Relaxed structures: P4/nmm SnO(001) on P63mc BeO(10-10)

5 cells of SnO(001) on 6 of BeO(10-10), with [110] along [1-210]; the film is strained by +0.1% and −2.4% in the plane and +1.0% along its normal. The learned potential PET-MAD placed the film on the substrate, for up to three pairs of terminations. DFT then relaxed up to 6 Å on each side of the interface, with the rest of the substrate held and the rest of the film rigid, and the same atoms of each slab alone.

The interface (84 Be, 134 O and 50 Sn atoms), relaxed in r2SCAN+rVV10:
268
Lattice="-5.3774 0 0 -2.6887 -13.0987 0 0 0 53.76" pbc="T T F"
O -5.379 -10.356 7.125
O -2.69 -10.356 7.125
O -5.379 -5.989 7.125
O -2.69 -5.989 7.125
O -5.379 -1.623 7.125
O -2.69 -1.623 7.125
Be -5.379 -8.872 7.347
Be -2.69 -8.872 7.347
Be -5.379 -4.506 7.347
Be -2.69 -4.506 7.347
Be -5.379 -0.14 7.347
Be -2.69 -0.14 7.347
O -6.724 -12.56 7.824
O -4.035 -12.56 7.824
Be -6.723 -10.902 7.759
Be -4.034 -10.902 7.759
O -6.724 -8.194 7.824
O -4.035 -8.194 7.824
Be -4.034 -6.535 7.759
Be -1.345 -6.535 7.759
O -4.035 -3.828 7.824
O -1.346 -3.828 7.824
Be -4.034 -2.169 7.759
Be -1.345 -2.169 7.759
O -6.723 -10.377 9.417
O -4.034 -10.377 9.417
Be -6.722 -8.747 9.448
Be -4.033 -8.747 9.448
O -4.034 -6.01 9.417
O -1.345 -6.01 9.417
Be -4.033 -4.381 9.448
Be -1.344 -4.381 9.448
O -4.034 -1.644 9.417
O -1.345 -1.644 9.417
Be -4.033 -0.015 9.448
Be -1.344 -0.015 9.448
O -5.377 -12.562 10.175
O -2.689 -12.562 10.175
Be -5.378 -10.906 10.169
Be -2.689 -10.906 10.169
O -5.377 -8.195 10.175
O -2.689 -8.195 10.175
Be -5.378 -6.539 10.169
Be -2.689 -6.539 10.169
O -5.377 -3.829 10.175
O -2.689 -3.829 10.175
Be -5.378 -2.173 10.169
Be -2.689 -2.173 10.169
O -5.377 -10.383 11.73
O -2.689 -10.383 11.73
Be -5.377 -8.733 11.73
Be -2.689 -8.733 11.73
O -5.377 -6.016 11.73
O -2.689 -6.016 11.73
Be -5.377 -4.366 11.73
Be -2.689 -4.366 11.73
O -5.377 -1.65 11.73
O -2.689 -1.65 11.73
Be -2.689 0 11.73
Be 0 0 11.73
O -6.722 -12.566 12.506
O -4.033 -12.566 12.506
Be -6.722 -10.916 12.506
Be -4.033 -10.916 12.506
O -6.722 -8.2 12.506
O -4.033 -8.2 12.506
Be -4.033 -6.549 12.506
Be -1.344 -6.549 12.506
O -4.033 -3.833 12.506
O -1.344 -3.833 12.506
Be -4.033 -2.183 12.506
Be -1.344 -2.183 12.506
O -6.722 -10.383 14.058
O -4.033 -10.383 14.058
Be -6.722 -8.733 14.058
Be -4.033 -8.733 14.058
O -4.033 -6.016 14.058
O -1.344 -6.016 14.058
Be -4.033 -4.366 14.058
Be -1.344 -4.366 14.058
O -4.033 -1.65 14.058
O -1.344 -1.65 14.058
Be -4.033 0 14.058
Be -1.344 0 14.058
O -5.377 -12.566 14.835
O -2.689 -12.566 14.835
Be -5.377 -10.916 14.835
Be -2.689 -10.916 14.835
O -5.377 -8.2 14.835
O -2.689 -8.2 14.835
Be -5.377 -6.549 14.835
Be -2.689 -6.549 14.835
O -5.377 -3.833 14.835
O -2.689 -3.833 14.835
Be -5.377 -2.183 14.835
Be -2.689 -2.183 14.835
O -5.377 -10.383 16.387
O -2.689 -10.383 16.387
Be -5.377 -8.733 16.387
Be -2.689 -8.733 16.387
O -5.377 -6.016 16.387
O -2.689 -6.016 16.387
Be -5.377 -4.366 16.387
Be -2.689 -4.366 16.387
O -5.377 -1.65 16.387
O -2.689 -1.65 16.387
Be -2.689 0 16.387
Be 0 0 16.387
O -6.722 -12.566 17.163
O -4.033 -12.566 17.163
Be -6.722 -10.916 17.163
Be -4.033 -10.916 17.163
O -6.722 -8.2 17.163
O -4.033 -8.2 17.163
Be -4.033 -6.549 17.163
Be -1.344 -6.549 17.163
O -4.033 -3.833 17.163
O -1.344 -3.833 17.163
Be -4.033 -2.183 17.163
Be -1.344 -2.183 17.163
Be -6.722 -13.089 18.721
Be -4.033 -13.089 18.729
O -6.722 -10.378 18.72
O -4.033 -10.381 18.724
Be -6.722 -8.72 18.729
Be -4.033 -8.722 18.732
O -4.033 -6.017 18.722
O -1.344 -6.016 18.727
Be -4.033 -4.359 18.726
Be -1.344 -4.356 18.731
O -1.344 -1.651 18.724
O -4.033 -1.648 18.714
O -5.384 -12.56 19.471
O -2.682 -12.56 19.471
Be -5.381 -10.929 19.457
Be -2.685 -10.929 19.457
O -5.378 -8.195 19.483
O -2.688 -8.195 19.483
Be -5.373 -6.563 19.465
Be -2.693 -6.563 19.465
O -5.372 -3.831 19.476
O -2.694 -3.831 19.476
Be -5.368 -2.199 19.456
Be -2.698 -2.199 19.456
Be -8.055 -13.087 21.119
Be -5.388 -13.087 21.119
O -5.38 -10.381 21.083
O -2.686 -10.381 21.083
Be -5.377 -8.72 21.139
Be -2.689 -8.72 21.139
O -5.372 -6.011 21.089
O -2.694 -6.012 21.089
Be -5.368 -4.348 21.135
Be -2.698 -4.348 21.135
O -5.367 -1.645 21.07
O -2.699 -1.645 21.07
Be -1.344 -2.302 21.521
Be -4.033 -11.058 21.565
Be -6.722 -11.04 21.613
Be -6.722 -6.672 21.567
Be -4.033 -6.68 21.643
O -4.033 -12.555 21.717
O -1.344 -3.781 21.733
Be -4.033 -2.301 21.653
O -6.722 -12.534 21.786
O -6.722 -8.157 21.78
O -4.033 -8.19 21.771
O -4.033 -3.808 21.791
Sn -4.037 -1.687 24.727
Sn -4.037 -12.069 24.817
Sn -6.727 -9.631 24.771
Sn -4.04 -6.84 24.786
Sn -1.351 -4.396 24.798
O -5.383 -8.235 25.806
O -2.694 -8.235 25.804
O -5.378 -3 25.875
O -2.7 -2.999 25.877
O -5.374 -0.371 25.868
O -2.699 -0.371 25.868
O -5.389 -10.843 26.085
O -2.685 -10.843 26.085
O -5.375 -5.629 26.073
O -2.706 -5.629 26.073
Sn -1.349 -1.687 27.027
Sn -4.038 -9.482 27.109
Sn -6.728 -6.988 27.104
Sn -4.04 -4.267 27.148
Sn -6.726 -12.202 27.151
Sn -4.037 -12.164 29.617
Sn -6.726 -9.544 29.617
Sn -4.037 -6.924 29.617
Sn -1.349 -4.305 29.617
Sn -4.037 -1.685 29.617
O -5.381 -10.854 30.783
O -2.695 -10.854 30.782
O -5.383 -8.234 30.782
O -2.693 -8.234 30.783
O -5.381 -5.614 30.783
O -2.695 -5.614 30.782
O -5.383 -2.995 30.782
O -2.693 -2.995 30.783
O -5.381 -0.375 30.783
O -2.695 -0.375 30.782
Sn -6.726 -12.163 31.948
Sn -4.037 -9.543 31.948
Sn -6.726 -6.923 31.948
Sn -4.037 -4.303 31.948
Sn -1.349 -1.684 31.948
Sn -4.037 -12.164 34.433
Sn -6.726 -9.544 34.433
Sn -4.037 -6.924 34.433
Sn -1.349 -4.305 34.433
Sn -4.037 -1.685 34.433
O -5.381 -10.854 35.6
O -2.695 -10.854 35.599
O -5.383 -8.234 35.599
O -2.693 -8.234 35.6
O -5.381 -5.614 35.6
O -2.695 -5.614 35.599
O -5.383 -2.995 35.599
O -2.693 -2.995 35.6
O -5.381 -0.375 35.6
O -2.695 -0.375 35.599
Sn -6.726 -12.163 36.765
Sn -4.037 -9.543 36.765
Sn -6.726 -6.923 36.765
Sn -4.037 -4.303 36.765
Sn -1.349 -1.684 36.765
Sn -4.037 -12.164 39.25
Sn -6.726 -9.544 39.25
Sn -4.037 -6.924 39.25
Sn -1.349 -4.305 39.25
Sn -4.037 -1.685 39.25
O -5.381 -10.854 40.416
O -2.695 -10.854 40.415
O -5.383 -8.234 40.415
O -2.693 -8.234 40.416
O -5.381 -5.614 40.416
O -2.695 -5.614 40.415
O -5.383 -2.995 40.415
O -2.693 -2.995 40.416
O -5.381 -0.375 40.416
O -2.695 -0.375 40.415
Sn -6.726 -12.163 41.582
Sn -4.037 -9.543 41.582
Sn -6.726 -6.923 41.582
Sn -4.037 -4.303 41.582
Sn -1.349 -1.684 41.582
Sn -4.035 -12.155 44.166
Sn -6.724 -9.535 44.166
Sn -4.035 -6.915 44.166
Sn -1.346 -4.296 44.166
Sn -4.035 -1.676 44.166
O -5.381 -10.845 45.333
O -2.692 -10.845 45.331
O -5.381 -8.226 45.331
O -2.692 -8.225 45.333
O -5.381 -5.605 45.333
O -2.692 -5.606 45.331
O -5.381 -2.986 45.331
O -2.692 -2.985 45.333
O -5.381 -0.366 45.333
O -2.692 -0.366 45.331
Sn -6.723 -12.155 46.51
Sn -4.034 -9.535 46.51
Sn -6.723 -6.915 46.51
Sn -4.034 -4.296 46.51
Sn -1.345 -1.676 46.51

The strained slab of P4/nmm SnO(001) alone (50 O and 50 Sn atoms), relaxed in r2SCAN+rVV10:
100
Lattice="-5.3774 0 0 -2.6887 -13.0987 0 0 0 35.84" pbc="T T F"
Sn -4.04 -12.168 7.051
Sn -6.729 -9.548 7.051
Sn -4.04 -6.928 7.051
Sn -1.351 -4.309 7.05
Sn -4.04 -1.689 7.05
O -5.385 -10.858 8.221
O -2.696 -10.858 8.222
O -5.384 -8.238 8.222
O -2.696 -8.238 8.222
O -5.385 -5.619 8.221
O -2.695 -5.619 8.222
O -5.385 -2.999 8.221
O -2.696 -2.999 8.221
O -5.385 -0.38 8.221
O -2.695 -0.38 8.221
Sn -6.729 -12.169 9.389
Sn -4.04 -9.549 9.389
Sn -6.729 -6.929 9.389
Sn -4.04 -4.309 9.389
Sn -1.352 -1.69 9.389
Sn -4.042 -12.175 11.938
Sn -6.731 -9.555 11.938
Sn -4.042 -6.935 11.938
Sn -1.354 -4.316 11.938
Sn -4.042 -1.696 11.938
O -5.386 -10.865 13.104
O -2.7 -10.865 13.103
O -5.388 -8.245 13.103
O -2.698 -8.245 13.104
O -5.386 -5.625 13.104
O -2.7 -5.625 13.103
O -5.388 -3.005 13.103
O -2.698 -3.005 13.104
O -5.386 -0.386 13.104
O -2.7 -0.386 13.103
Sn -6.731 -12.174 14.269
Sn -4.042 -9.554 14.269
Sn -6.731 -6.934 14.269
Sn -4.042 -4.314 14.269
Sn -1.354 -1.695 14.269
Sn -4.042 -12.175 16.754
Sn -6.731 -9.555 16.754
Sn -4.042 -6.935 16.754
Sn -1.354 -4.316 16.754
Sn -4.042 -1.696 16.754
O -5.386 -10.865 17.921
O -2.7 -10.865 17.919
O -5.388 -8.245 17.919
O -2.698 -8.245 17.921
O -5.386 -5.625 17.921
O -2.7 -5.625 17.919
O -5.388 -3.005 17.919
O -2.698 -3.005 17.921
O -5.386 -0.386 17.921
O -2.7 -0.386 17.919
Sn -6.731 -12.174 19.086
Sn -4.042 -9.554 19.086
Sn -6.731 -6.934 19.086
Sn -4.042 -4.314 19.086
Sn -1.354 -1.695 19.086
Sn -4.042 -12.175 21.571
Sn -6.731 -9.555 21.571
Sn -4.042 -6.935 21.571
Sn -1.354 -4.316 21.571
Sn -4.042 -1.696 21.571
O -5.386 -10.865 22.737
O -2.7 -10.865 22.736
O -5.388 -8.245 22.736
O -2.698 -8.245 22.737
O -5.386 -5.625 22.737
O -2.7 -5.625 22.736
O -5.388 -3.005 22.736
O -2.698 -3.005 22.737
O -5.386 -0.386 22.737
O -2.7 -0.386 22.736
Sn -6.731 -12.174 23.902
Sn -4.042 -9.554 23.902
Sn -6.731 -6.934 23.902
Sn -4.042 -4.314 23.902
Sn -1.354 -1.695 23.902
Sn -4.04 -12.166 26.487
Sn -6.729 -9.546 26.487
Sn -4.04 -6.926 26.487
Sn -1.351 -4.307 26.487
Sn -4.04 -1.687 26.487
O -5.386 -10.855 27.654
O -2.697 -10.856 27.652
O -5.386 -8.236 27.652
O -2.697 -8.236 27.654
O -5.386 -5.616 27.654
O -2.697 -5.617 27.652
O -5.386 -2.997 27.652
O -2.697 -2.996 27.654
O -5.386 -0.377 27.654
O -2.697 -0.377 27.652
Sn -6.728 -12.166 28.831
Sn -4.039 -9.546 28.831
Sn -6.728 -6.926 28.831
Sn -4.039 -4.306 28.831
Sn -1.35 -1.687 28.831
